Relaxed surfaces of BiIrO4 (P21/c)

Miller indices refer to the conventional cell with roughly a = 7.6 Å, b = 5.5 Å, c = 7.5 Å, beta = 99.4°. A slab's termination, or an adsorbate's site, needn't be the most stable one. Unless it was free, the lattice is the bulk crystal's, which may come from another functional.

A (100) slab (8 Bi, 8 Ir and 32 O atoms, net moment 1.3 μB), relaxed in RPBE:
48
Lattice="5.5649 0 0 0 7.5674 0 0 0 27.917" pbc="T T F"
O 3.074 1.179 7.252
O 5.273 4.963 7.252
Bi 1.329 2.493 7.72
Bi 1.454 6.277 7.72
O 0.138 0.541 7.918
O 2.645 4.325 7.918
Ir 4.073 0.995 8.895
O 4.845 2.866 8.926
Ir 4.275 4.779 8.895
O 3.503 6.65 8.926
O 2.253 1.681 9.638
O 0.53 5.465 9.638
O 5.05 0.778 10.63
O 3.297 4.562 10.63
Ir 1.275 1.389 11.381
O 0.761 3.306 11.386
Ir 1.507 5.173 11.381
O 2.022 7.09 11.386
O 2.85 1.78 12.46
O 5.497 5.564 12.46
Bi 4.313 3.599 12.665
Bi 4.034 7.383 12.665
O 0.24 1.238 13.074
O 2.542 5.022 13.074
O 5.324 3.754 14.843
O 3.023 7.537 14.843
Bi 1.252 1.393 15.253
Bi 1.531 5.176 15.253
O 2.715 3.212 15.457
O 0.068 6.996 15.457
O 4.804 1.685 16.531
Ir 4.29 3.603 16.536
O 3.543 5.469 16.531
Ir 4.058 7.387 16.536
O 2.268 0.43 17.287
O 0.515 4.213 17.287
O 3.312 3.311 18.279
O 5.035 7.095 18.279
Ir 1.29 0.213 19.022
O 0.72 2.126 18.991
Ir 1.492 3.997 19.022
O 2.062 5.91 18.991
O 2.92 0.667 19.999
O 5.427 4.45 19.999
Bi 4.236 2.499 20.197
Bi 4.111 6.283 20.197
O 0.292 0.029 20.665
O 2.49 3.813 20.665

A (100) slab with O added as an adsorbate (16 Bi, 16 Ir and 65 O atoms, net moment 1.2 μB), relaxed in RPBE with the first 48 atoms held:
97
Lattice="5.5649 7.5674 0 -5.5649 7.5674 0 0 0 27.917" pbc="T T F"
O -0.292 4.962 6.002
O -2.49 8.746 6.002
O 3.075 8.746 6.002
O -0.292 12.53 6.002
Bi 1.329 2.493 6.47
Bi -4.111 6.276 6.47
Bi 1.454 6.276 6.47
Bi 1.329 10.06 6.47
O 0.138 0.541 6.668
O -2.92 4.325 6.668
O 2.645 4.325 6.668
O 0.138 8.109 6.668
Ir -1.29 4.779 7.645
Ir -1.492 8.562 7.645
Ir 4.073 8.562 7.645
Ir -1.29 12.346 7.645
O -0.72 2.866 7.676
O -2.062 6.65 7.676
O 3.503 6.65 7.676
O -0.72 10.433 7.676
O 0.53 5.464 8.388
O -3.312 9.248 8.388
O 2.253 9.248 8.388
O 0.53 13.032 8.388
O -0.515 0.778 9.38
O -2.268 4.562 9.38
O 3.297 4.562 9.38
O -0.515 8.346 9.38
O 0.761 3.306 10.136
Ir 1.507 5.172 10.131
O -3.543 7.09 10.136
O 2.022 7.09 10.136
Ir -4.29 8.956 10.131
Ir 1.275 8.956 10.131
O 0.761 10.874 10.136
Ir 1.507 12.74 10.131
O -0.068 5.563 11.21
O -2.714 9.347 11.21
O 2.85 9.347 11.21
O -0.068 13.131 11.21
Bi -1.252 3.599 11.414
Bi -1.531 7.383 11.414
Bi 4.034 7.383 11.414
Bi -1.252 11.166 11.414
O 0.241 1.238 11.824
O -3.023 5.022 11.824
O 2.542 5.022 11.824
O 0.241 8.805 11.824
O -0.293 3.759 13.622
O -2.566 7.527 13.601
O 3.019 7.55 13.604
O -0.255 11.342 13.577
Bi 1.502 5.173 13.998
Bi -4.337 8.958 14.032
Bi 1.243 8.962 14.006
Bi 1.526 12.754 13.996
O 0.051 6.996 14.189
O -2.864 10.775 14.182
O 0.056 14.561 14.234
O 2.676 10.783 14.265
O -0.792 1.693 15.317
Ir -1.306 3.616 15.334
O -2.048 5.477 15.331
O 3.514 5.472 15.285
Ir -1.519 7.385 15.283
Ir 4.038 7.388 15.304
O -0.778 9.252 15.257
Ir -1.296 11.176 15.268
O 0.52 4.238 16.028
O -3.31 7.967 16.048
O 2.248 8.013 16.049
O 0.533 11.777 15.984
O -0.507 7.086 17.012
O -2.284 10.85 16.98
O -2.286 3.363 17.149
O 5.003 7.103 17.056
O 0.753 2.122 17.677
Ir 1.526 4.009 17.734
O 0.623 9.681 17.692
O 2.087 5.941 17.778
Ir -4.292 7.747 17.785
Ir 1.278 7.811 17.776
Ir 1.353 11.557 17.758
O -3.572 5.886 17.866
O -0.362 12.02 18.591
O -0.083 4.434 18.718
O -2.658 8.197 18.757
O 2.883 8.287 18.773
Bi -1.163 2.423 18.896
Bi -1.399 6.269 18.941
Bi 4.047 6.306 19.012
Bi -1.373 10.027 18.979
O 2.489 3.804 19.403
O 0.294 7.641 19.428
O -5.331 7.686 19.417
O 1.832 11.322 19.652
O -2.435 4.006 20.077

A (100) slab (16 Bi, 16 Ir and 64 O atoms, net moment 2.2 μB), relaxed in RPBE with the first 48 atoms held:
96
Lattice="5.5649 7.5674 0 -5.5649 7.5674 0 0 0 27.917" pbc="T T F"
O -0.292 4.962 6.002
O -2.49 8.746 6.002
O 3.075 8.746 6.002
O -0.292 12.53 6.002
Bi 1.329 2.493 6.47
Bi -4.111 6.276 6.47
Bi 1.454 6.276 6.47
Bi 1.329 10.06 6.47
O 0.138 0.541 6.668
O -2.92 4.325 6.668
O 2.645 4.325 6.668
O 0.138 8.109 6.668
Ir -1.29 4.779 7.645
Ir -1.492 8.562 7.645
Ir 4.073 8.562 7.645
Ir -1.29 12.346 7.645
O -0.72 2.866 7.676
O -2.062 6.65 7.676
O 3.503 6.65 7.676
O -0.72 10.433 7.676
O 0.53 5.464 8.388
O -3.312 9.248 8.388
O 2.253 9.248 8.388
O 0.53 13.032 8.388
O -0.515 0.778 9.38
O -2.268 4.562 9.38
O 3.297 4.562 9.38
O -0.515 8.346 9.38
O 0.761 3.306 10.136
Ir 1.507 5.172 10.131
O -3.543 7.09 10.136
O 2.022 7.09 10.136
Ir -4.29 8.956 10.131
Ir 1.275 8.956 10.131
O 0.761 10.874 10.136
Ir 1.507 12.74 10.131
O -0.068 5.563 11.21
O -2.714 9.347 11.21
O 2.85 9.347 11.21
O -0.068 13.131 11.21
Bi -1.252 3.599 11.414
Bi -1.531 7.383 11.414
Bi 4.034 7.383 11.414
Bi -1.252 11.166 11.414
O 0.241 1.238 11.824
O -3.023 5.022 11.824
O 2.542 5.022 11.824
O 0.241 8.805 11.824
O -0.241 3.753 13.597
O -2.541 7.534 13.596
O 3.024 7.535 13.596
O -0.242 11.32 13.596
Bi 1.531 5.175 14.007
Bi -4.312 8.959 14.007
Bi 1.253 8.959 14.007
Bi 1.531 12.743 14.008
O 0.071 6.995 14.21
O -2.852 10.778 14.211
O 2.712 10.778 14.211
O 0.071 14.562 14.21
O -0.759 1.685 15.285
Ir -1.275 3.601 15.288
O -2.022 5.469 15.286
O 3.543 5.469 15.286
Ir -1.506 7.385 15.288
Ir 4.059 7.384 15.288
O -0.759 9.252 15.285
Ir -1.275 11.169 15.288
O 0.517 4.219 16.04
O -3.298 8.002 16.039
O 2.266 8.002 16.039
O 0.517 11.787 16.04
O -2.251 3.311 17.032
O -0.53 7.095 17.032
O 5.036 7.094 17.031
O -2.252 10.879 17.032
O 0.718 2.128 17.741
O -3.498 5.911 17.742
O 2.067 5.911 17.742
O 0.718 9.694 17.74
Ir 1.493 3.997 17.775
Ir -4.274 7.781 17.775
Ir 1.291 7.781 17.775
Ir 1.493 11.564 17.775
O -0.135 4.451 18.754
O -2.645 8.235 18.753
O 2.919 8.235 18.754
O -0.135 12.019 18.754
Bi -1.327 2.499 18.948
Bi -1.454 6.282 18.949
Bi 4.111 6.282 18.948
Bi -1.327 10.067 18.948
O 2.491 3.816 19.418
O -5.273 7.6 19.418
O 0.292 7.6 19.418
O 2.491 11.383 19.418

A (100) slab with O2H added as an adsorbate (16 Bi, 1 H, 16 Ir and 66 O atoms, net moment 2.4 μB), relaxed in RPBE with the first 48 atoms held:
99
Lattice="5.5649 7.5674 0 -5.5649 7.5674 0 0 0 27.917" pbc="T T F"
O -0.292 4.962 6.002
O -2.49 8.746 6.002
O 3.075 8.746 6.002
O -0.292 12.53 6.002
Bi 1.329 2.493 6.47
Bi -4.111 6.276 6.47
Bi 1.454 6.276 6.47
Bi 1.329 10.06 6.47
O 0.138 0.541 6.668
O -2.92 4.325 6.668
O 2.645 4.325 6.668
O 0.138 8.109 6.668
Ir -1.29 4.779 7.645
Ir -1.492 8.562 7.645
Ir 4.073 8.562 7.645
Ir -1.29 12.346 7.645
O -0.72 2.866 7.676
O -2.062 6.65 7.676
O 3.503 6.65 7.676
O -0.72 10.433 7.676
O 0.53 5.464 8.388
O -3.312 9.248 8.388
O 2.253 9.248 8.388
O 0.53 13.032 8.388
O -0.515 0.778 9.38
O -2.268 4.562 9.38
O 3.297 4.562 9.38
O -0.515 8.346 9.38
O 0.761 3.306 10.136
Ir 1.507 5.172 10.131
O -3.543 7.09 10.136
O 2.022 7.09 10.136
Ir -4.29 8.956 10.131
Ir 1.275 8.956 10.131
O 0.761 10.874 10.136
Ir 1.507 12.74 10.131
O -0.068 5.563 11.21
O -2.714 9.347 11.21
O 2.85 9.347 11.21
O -0.068 13.131 11.21
Bi -1.252 3.599 11.414
Bi -1.531 7.383 11.414
Bi 4.034 7.383 11.414
Bi -1.252 11.166 11.414
O 0.241 1.238 11.824
O -3.023 5.022 11.824
O 2.542 5.022 11.824
O 0.241 8.805 11.824
O -0.262 3.752 13.602
O -2.567 7.518 13.603
O 3.019 7.528 13.585
O -0.252 11.331 13.596
Bi 1.516 5.17 13.997
Bi -4.316 8.953 14.019
Bi 1.248 8.957 14
Bi 1.527 12.753 14.007
O 0.044 6.993 14.154
O -2.865 10.777 14.205
O 2.689 10.783 14.219
O 0.062 14.561 14.217
O -0.788 1.676 15.283
Ir -1.299 3.594 15.298
O -2.036 5.464 15.307
O 3.53 5.466 15.279
Ir -1.495 7.378 15.284
Ir 4.043 7.382 15.281
O -0.763 9.256 15.251
Ir -1.288 11.168 15.285
O 0.497 4.207 16.04
O 2.247 7.992 16.013
O 0.492 11.789 16.042
O -3.292 7.986 16.057
O -0.481 7.115 16.95
O -2.279 3.3 17.039
O 5.017 7.079 17.024
O -2.274 10.86 17.027
O 0.699 2.102 17.726
O 2.042 5.891 17.713
Ir 1.243 7.76 17.746
O 0.677 9.672 17.733
Ir 1.463 3.979 17.772
O -3.553 5.884 17.795
Ir -4.281 7.751 17.788
Ir 1.462 11.541 17.778
O 2.886 8.213 18.715
O -0.154 4.412 18.775
O -2.672 8.191 18.773
O -0.16 11.987 18.768
Bi 4.074 6.271 18.932
Bi -1.34 2.459 18.963
Bi -1.36 10.045 18.961
Bi -1.489 6.219 19.118
O 2.464 3.799 19.407
O 0.274 7.533 19.396
O -5.316 7.607 19.404
O 2.482 11.352 19.434
H -3.286 4.713 21.062
O -1.765 5.818 21.321
O -3.148 5.562 21.558

A (100) slab (4 Bi, 4 Ir and 16 O atoms, net moment 2.5 μB), relaxed in RPBE:
24
Lattice="5.5649 0 0 0 7.5674 0 0 0 20.2979" pbc="T T F"
O 3.062 1.19 7.243
O 5.285 4.974 7.243
Bi 1.322 2.524 7.722
Bi 1.46 6.308 7.722
O 0.133 0.569 7.937
O 2.649 4.352 7.937
Ir 4.053 1.022 8.889
O 4.844 2.887 8.924
Ir 4.295 4.806 8.889
O 3.503 6.671 8.924
O 2.24 1.713 9.634
O 0.543 5.496 9.634
O 5.022 0.783 10.664
O 3.325 4.567 10.664
Ir 1.27 1.474 11.409
O 0.721 3.392 11.374
Ir 1.512 5.257 11.409
O 2.062 7.176 11.374
O 2.916 1.927 12.361
O 5.432 5.711 12.361
Bi 4.243 3.755 12.576
Bi 4.105 7.539 12.576
O 0.28 1.306 13.055
O 2.503 5.089 13.055

A (100) slab with H added as an adsorbate (4 Bi, 1 H, 4 Ir and 16 O atoms, net moment 1.8 μB), relaxed in RPBE with the first 12 atoms held:
25
Lattice="5.5649 0 0 0 7.5674 0 0 0 20.2979" pbc="T T F"
O 3.062 1.19 5.993
O 5.285 4.974 5.993
Bi 1.322 2.524 6.472
Bi 1.46 6.308 6.472
O 0.133 0.569 6.687
O 2.649 4.352 6.687
Ir 4.053 1.022 7.639
Ir 4.295 4.806 7.639
O 4.844 2.887 7.674
O 3.503 6.671 7.674
O 2.24 1.713 8.384
O 0.543 5.496 8.384
O 5.025 0.773 9.428
O 3.319 4.576 9.442
O 0.723 3.38 10.086
Ir 1.481 5.271 10.117
Ir 1.281 1.453 10.153
O 2.042 7.172 10.198
O 2.907 1.917 11.141
Bi 4.333 3.645 11.241
O 5.428 5.688 11.156
Bi 4.158 7.563 11.354
O 0.242 1.392 11.822
O 2.474 5.079 11.918
H 1.836 4.764 12.582

A (100) slab with OH added as an adsorbate (4 Bi, 1 H, 4 Ir and 17 O atoms, net moment 0.9 μB), relaxed in RPBE with the first 12 atoms held:
26
Lattice="5.5649 0 0 0 7.5674 0 0 0 20.2979" pbc="T T F"
O 3.062 1.19 5.993
O 5.285 4.974 5.993
Bi 1.322 2.524 6.472
Bi 1.46 6.308 6.472
O 0.133 0.569 6.687
O 2.649 4.352 6.687
Ir 4.053 1.022 7.639
Ir 4.295 4.806 7.639
O 4.844 2.887 7.674
O 3.503 6.671 7.674
O 2.24 1.713 8.384
O 0.543 5.496 8.384
O 5.081 0.836 9.295
O 3.309 4.557 9.41
Ir 1.206 1.424 10.145
O 0.688 3.364 10.134
O 1.976 7.146 10.124
Ir 1.477 5.249 10.179
O 2.846 1.861 11.078
O 5.435 5.635 11.189
Bi 4.219 3.696 11.321
Bi 3.993 7.451 11.584
O 0.214 1.241 11.77
O 2.538 5.139 11.79
O 3.818 7.565 13.697
H 2.993 7.126 13.975
